Relaxed surfaces of LaPtIn (P-62m)

Miller indices refer to the conventional cell with roughly a = 7.7 Å, c = 4.1 Å. A slab's termination, or an adsorbate's site, needn't be the most stable one. Unless it was free, the lattice is the bulk crystal's, which may come from another functional.

A (11-21) slab (12 In, 12 La and 12 Pt atoms), relaxed in r2SCAN with the first 18 atoms held:
36
Lattice="8.8026 0 0 -1.4972 8.6744 0 0 0 25.565" pbc="T T F"
In 3.555 4.221 10.65
Pt 5.369 6.376 10.67
La 1.42 1.686 11.159
In 6.988 0.422 11.387
In -0.772 6.958 11.387
La 6.789 3.739 11.84
La 2.53 7.326 11.84
Pt 4.401 1.742 12.085
Pt 0.968 4.633 12.085
Pt 0 0 13.5
In 5.491 6.52 13.48
La 3.356 3.985 13.989
In 2.661 0.583 14.217
In 0.122 2.721 14.217
La 5.963 0.951 14.67
La -0.077 6.038 14.67
Pt 6.337 4.041 14.915
Pt 2.904 6.932 14.915
In 1.557 1.849 7.772
Pt 3.262 3.873 8.064
In 5.976 4.642 8.422
In 3.558 6.678 8.422
La 6.803 8.078 8.442
La 4.813 1.447 8.968
La 0.607 4.989 8.968
Pt 7.824 2.245 9.255
Pt 0.881 8.092 9.255
Pt 1.934 2.296 16.31
In 0.119 0.141 16.464
La 5.316 6.312 16.748
In 4.496 2.927 17.186
In 2.119 4.928 17.186
Pt 6.256 0.713 17.423
La 7.914 3.223 17.399
Pt -0.361 6.287 17.423
La 1.83 8.347 17.399

A (11-21) slab (24 In, 24 La and 24 Pt atoms), relaxed in r2SCAN with the first 26 atoms held:
72
Lattice="8.8026 0 0 2.9945 17.3487 0 0 0 26.98" pbc="T T F"
La 4.027 1.348 11.84
La 8.286 4.935 11.84
La 5.524 10.023 11.84
La 9.784 13.61 11.84
Pt 2.465 4.041 12.085
Pt 5.899 6.932 12.085
Pt 3.963 12.715 12.085
Pt 7.396 15.607 12.085
Pt 0 0 13.5
In 6.988 2.154 13.48
Pt 1.497 8.674 13.5
In 8.485 10.829 13.48
La 4.853 4.69 13.989
La 6.35 13.364 13.989
In 1.619 5.953 14.217
In 4.158 8.092 14.217
In 3.116 14.628 14.217
In 5.655 16.766 14.217
La 1.42 2.637 14.67
La 7.46 7.724 14.67
La 2.917 11.311 14.67
La 8.957 16.398 14.67
Pt 4.401 1.742 14.915
Pt 7.835 4.633 14.915
Pt 5.899 10.416 14.915
Pt 9.332 13.308 14.915
In 4.576 15.497 7.837
Pt 6.289 13.465 8.202
In 6.634 10.655 8.401
In 9.007 12.63 8.42
La 8.279 0.596 8.468
In 7.475 3.997 8.522
La 9.931 9.127 8.501
In 5.052 1.939 8.561
La 3.641 12.366 9.022
La 7.827 15.835 8.985
La 2.06 3.616 9.108
La 6.363 7.29 9.123
Pt 2.388 0.601 9.268
Pt 10.839 15.09 9.275
Pt 9.181 6.381 9.38
Pt 3.966 9.36 9.388
In 5.075 4.422 10.506
Pt 6.897 2.262 10.749
Pt 8.41 10.925 10.671
In 6.606 13.068 10.81
La 2.939 6.954 11.176
La 4.43 15.658 11.214
In 0.737 1.712 11.418
In 8.494 8.262 11.442
In 2.23 10.409 11.422
In 9.95 16.901 11.392
Pt 3.446 6.351 16.305
Pt 4.935 15.049 16.351
In 3.135 17.203 16.429
In 1.623 8.497 16.457
La 6.821 2.355 16.744
La 8.303 11.044 16.842
In 5.027 12.296 17.08
In 7.627 14.506 17.077
In 3.624 3.732 17.18
In 6.009 5.722 17.174
La 3.333 0.331 17.444
Pt 1.137 2.385 17.425
La 9.415 5.431 17.409
Pt 7.769 7.908 17.427
La 4.847 8.951 17.429
Pt 2.582 10.975 17.422
Pt 9.32 16.729 17.42
La 10.941 14.107 17.47
Pt 7.062 12.545 18.808
In 5.319 14.595 19.202

A (20-21) slab (12 In, 12 La and 12 Pt atoms), relaxed in r2SCAN with the first 15 atoms held:
36
Lattice="7.7746 0 0 3.8873 10.6538 0 0 0 25.2225" pbc="T T F"
Pt 3.887 6.217 11.299
La 5.495 8.894 11.282
In 6.816 0.551 11.715
La 4.559 3.199 11.733
Pt 7.775 3.199 11.733
In 6.816 5.848 11.752
Pt 3.887 0.181 12.168
La 9.382 8.158 12.185
In 1.917 4.799 13.038
La 1.608 1.44 13.891
Pt 3.887 9.417 13.908
In 6.816 3.75 14.324
La 4.559 6.399 14.342
Pt 7.775 6.399 14.342
In 6.816 9.047 14.361
In 5.644 8.947 7.955
La 5.498 5.665 8.802
In 10.653 7.936 8.93
In 6.933 2.548 9.041
Pt 4.071 3.003 8.995
La 8.51 10.638 9.14
Pt 3.847 10.514 9.256
Pt 7.791 7.618 9.543
La 9.39 4.979 9.624
In 1.889 1.6 10.282
La 5.49 0.686 14.862
Pt 3.89 3.384 14.859
In 9.616 7.992 15.854
Pt 7.9 2.06 16.373
La 9.423 4.635 16.476
Pt 7.565 9.741 16.798
La 4.597 9.596 16.931
In 6.922 6.994 17.048
Pt 4.073 6.558 17.078
In 2.898 1.621 17.183
La 5.53 3.85 17.262

A (11-20) slab (9 In, 9 La and 9 Pt atoms), relaxed in r2SCAN with the first 9 atoms held:
27
Lattice="4.1282 0 0 0 13.466 0 0 0 26.2895" pbc="T T F"
In 2.064 1.66 11.707
In 2.064 11.806 11.707
Pt 0 0 12.666
Pt 2.064 4.489 12.666
Pt 2.064 8.977 12.666
La 0 6.733 13.338
La 0 2.784 14.273
La 0 10.682 14.273
In 2.064 0 14.582
In 2.064 5.093 7.855
In 2.064 8.373 7.855
Pt 0 6.733 8.82
Pt 2.064 2.352 9.022
Pt 2.064 11.114 9.022
La 0 0 9.349
La 0 3.949 10.377
La 0 9.517 10.377
In 2.064 6.733 10.735
In 2.064 5.055 15.576
In 2.064 8.411 15.576
Pt 0 6.733 16.407
Pt 2.064 2.276 16.626
Pt 2.064 11.19 16.626
La 0 0 17.168
La 0 3.974 18.011
La 0 9.492 18.011
In 2.064 6.733 18.384

A (10-11) slab (9 In, 9 La and 9 Pt atoms), relaxed in r2SCAN with the first 11 atoms held:
27
Lattice="7.7746 0 0 3.8873 7.8978 0 0 0 25.8939" pbc="T T F"
La 5.495 5.524 11.035
In 1.917 1.079 11.339
La 9.382 4.532 11.644
In 10.704 7.562 12.207
Pt 7.775 7.063 12.513
La 4.559 2.158 13.099
Pt 7.775 2.158 13.099
Pt 3.887 5.15 13.686
In 6.816 4.652 13.991
La 5.495 7.682 14.554
In 1.917 3.237 14.859
In 5.853 6.689 7.95
La 1.51 2.461 8.275
In 3.011 5.452 8.652
Pt 7.947 4.986 9.08
Pt 0.045 0.027 9.566
La 4.676 0.038 9.598
Pt 3.767 2.923 10.162
In 6.731 2.562 10.337
La 9.405 6.645 15.24
In 6.684 1.763 15.831
Pt 3.777 1.379 16.059
La 4.653 4.273 16.565
Pt 7.711 4.304 16.568
Pt 4.153 7.391 17.008
In 6.893 6.714 17.532
La 1.488 1.882 17.859
